Relaxed structures: P63/mmc NbSe2(0001) on F-43m DyNiSb(110)

8 cells of NbSe2(0001) on 3 of DyNiSb(110), with [1-100] along [001]; the film is strained by +4.8% and −3.7% in the plane and +0.0% along its normal. The learned potential PET-MAD placed the film on the substrate, for up to three pairs of terminations. DFT then relaxed up to 6 Å on each side of the interface, with the rest of the substrate held and the rest of the film rigid, and the same atoms of each slab alone.

The interface (30 Dy, 16 Nb, 30 Ni, 30 Sb and 32 Se atoms), relaxed in r2SCAN+rVV10:
138
Lattice="0 6.2937 0 -13.3509 0 0 0 0 46.08" pbc="T T F"
Sb -11.126 0.064 6.975
Sb -6.675 0.064 6.975
Sb -2.225 0.064 6.975
Dy -11.129 3.194 7.033
Dy -6.678 3.194 7.033
Dy -2.228 3.194 7.033
Ni -8.904 1.507 7.226
Ni -4.454 1.507 7.226
Ni -0.004 1.507 7.226
Sb -8.903 3.159 9.266
Sb -4.452 3.159 9.266
Sb -0.002 3.159 9.266
Ni -11.126 4.696 9.283
Ni -6.676 4.696 9.283
Ni -2.225 4.696 9.283
Dy -8.9 6.29 9.289
Dy -4.45 6.29 9.289
Dy 0 6.29 9.289
Sb -11.126 0 11.52
Sb -6.675 0 11.52
Sb -2.225 0 11.52
Ni -8.901 1.573 11.52
Ni -4.45 1.573 11.52
Ni 0 1.573 11.52
Dy -11.126 3.147 11.52
Dy -6.675 3.147 11.52
Dy -2.225 3.147 11.52
Dy -8.901 0 13.745
Dy -4.45 0 13.745
Dy 0 0 13.745
Sb -8.901 3.147 13.745
Sb -4.45 3.147 13.745
Sb 0 3.147 13.745
Ni -11.126 4.72 13.745
Ni -6.675 4.72 13.745
Ni -2.225 4.72 13.745
Sb -11.126 0 15.97
Sb -6.675 0 15.97
Sb -2.225 0 15.97
Ni -8.901 1.573 15.97
Ni -4.45 1.573 15.97
Ni 0 1.573 15.97
Dy -11.126 3.147 15.97
Dy -6.675 3.147 15.97
Dy -2.225 3.147 15.97
Dy -8.901 0 18.195
Dy -4.45 0 18.195
Dy 0 0 18.195
Sb -8.901 3.147 18.195
Sb -4.45 3.147 18.195
Sb 0 3.147 18.195
Ni -11.126 4.72 18.195
Ni -6.675 4.72 18.195
Ni -2.225 4.72 18.195
Sb -11.126 0 20.42
Sb -6.675 0 20.42
Sb -2.225 0 20.42
Ni -8.901 1.573 20.42
Ni -4.45 1.573 20.42
Ni 0 1.573 20.42
Dy -11.126 3.147 20.42
Dy -6.675 3.147 20.42
Dy -2.225 3.147 20.42
Sb -8.922 3.14 22.61
Sb -4.429 3.14 22.61
Sb 0 3.14 22.614
Ni -11.132 4.727 22.632
Ni -6.675 4.734 22.609
Ni -2.219 4.727 22.632
Dy -8.919 6.285 22.665
Dy -4.432 6.285 22.665
Dy 0 6.29 22.696
Dy -6.676 3.078 24.731
Dy -11.153 3.136 24.824
Dy -2.199 3.137 24.824
Ni -8.907 1.554 24.901
Ni -4.444 1.554 24.901
Ni 0 1.571 24.913
Sb -6.676 6.268 24.881
Sb -11.123 0.019 24.996
Sb -2.229 0.02 24.996
Sb -8.864 3.295 26.798
Sb -4.488 3.295 26.798
Sb 0 3.465 26.883
Ni -6.676 4.656 26.916
Ni -11.012 4.71 27.043
Ni -2.34 4.71 27.043
Dy -8.788 0.053 27.328
Dy -4.564 0.053 27.328
Dy 0 0.314 27.454
Se -6.677 5.123 29.262
Se -8.393 2 29.376
Se -4.961 1.999 29.377
Se -10.23 5.047 29.443
Se -3.124 5.046 29.444
Se -11.739 1.839 29.539
Se -1.615 1.839 29.539
Se -0.002 5.023 29.782
Nb -6.677 3.022 30.985
Nb -8.38 6.157 30.986
Nb -4.974 6.157 30.986
Nb -10.038 2.953 31.126
Nb -3.316 2.953 31.126
Nb -0.002 2.902 31.3
Nb -11.677 6.19 31.317
Nb -1.677 6.19 31.317
Se -6.677 5.091 32.6
Se -8.295 1.891 32.67
Se -5.059 1.891 32.67
Se -9.921 5.034 32.751
Se -3.433 5.034 32.752
Se -11.619 1.932 32.912
Se -1.735 1.931 32.912
Se -0.002 5.022 32.932
Se -10.015 0.767 35.802
Se -6.678 0.767 35.802
Se -3.34 0.767 35.802
Se -0.002 0.767 35.802
Se -11.684 3.914 35.802
Se -8.347 3.914 35.802
Se -5.009 3.914 35.802
Se -1.671 3.914 35.802
Nb -10.014 2.832 37.438
Nb -6.676 2.832 37.438
Nb -3.338 2.832 37.438
Nb -0.001 2.832 37.438
Nb -11.683 5.979 37.438
Nb -8.345 5.979 37.438
Nb -5.007 5.979 37.438
Nb -1.669 5.979 37.438
Se -10.017 0.773 39.096
Se -6.679 0.773 39.096
Se -3.341 0.773 39.096
Se -0.004 0.773 39.096
Se -11.686 3.92 39.096
Se -8.348 3.92 39.096
Se -5.01 3.92 39.096
Se -1.672 3.92 39.096

The strained slab of P63/mmc NbSe2(0001) alone (16 Nb and 32 Se atoms), relaxed in r2SCAN+rVV10:
48
Lattice="0 6.2937 0 -13.3509 0 0 0 0 23.04" pbc="T T F"
Se -11.681 1.876 6.696
Se -8.344 1.875 6.696
Se -5.005 1.875 6.696
Se -1.669 1.875 6.696
Se -10.012 5.023 6.697
Se -6.675 5.021 6.696
Se -3.337 5.022 6.696
Se 0.001 5.022 6.694
Nb -10.013 2.956 8.363
Nb -6.675 2.953 8.363
Nb -3.337 2.958 8.363
Nb -0.002 2.956 8.362
Nb -11.684 6.103 8.362
Nb -8.341 6.104 8.362
Nb -5.008 6.103 8.362
Nb -1.668 6.101 8.362
Se -11.682 1.876 10.012
Se -8.345 1.875 10.013
Se -5.006 1.875 10.013
Se -1.669 1.874 10.012
Se -10.013 5.023 10.011
Se -6.675 5.02 10.012
Se -3.338 5.023 10.012
Se 0 5.021 10.014
Se -10.019 0.738 12.988
Se -6.681 0.738 12.988
Se -3.344 0.738 12.988
Se -0.006 0.738 12.988
Se -11.688 3.885 12.988
Se -8.35 3.885 12.988
Se -5.013 3.885 12.988
Se -1.675 3.885 12.988
Nb -10.017 2.803 14.624
Nb -6.68 2.803 14.624
Nb -3.342 2.803 14.624
Nb -0.004 2.803 14.624
Nb -11.686 5.95 14.624
Nb -8.348 5.95 14.624
Nb -5.011 5.95 14.624
Nb -1.673 5.95 14.624
Se -10.02 0.744 16.283
Se -6.683 0.744 16.283
Se -3.345 0.744 16.283
Se -0.007 0.744 16.283
Se -11.689 3.89 16.283
Se -8.351 3.89 16.283
Se -5.014 3.89 16.283
Se -1.676 3.89 16.283
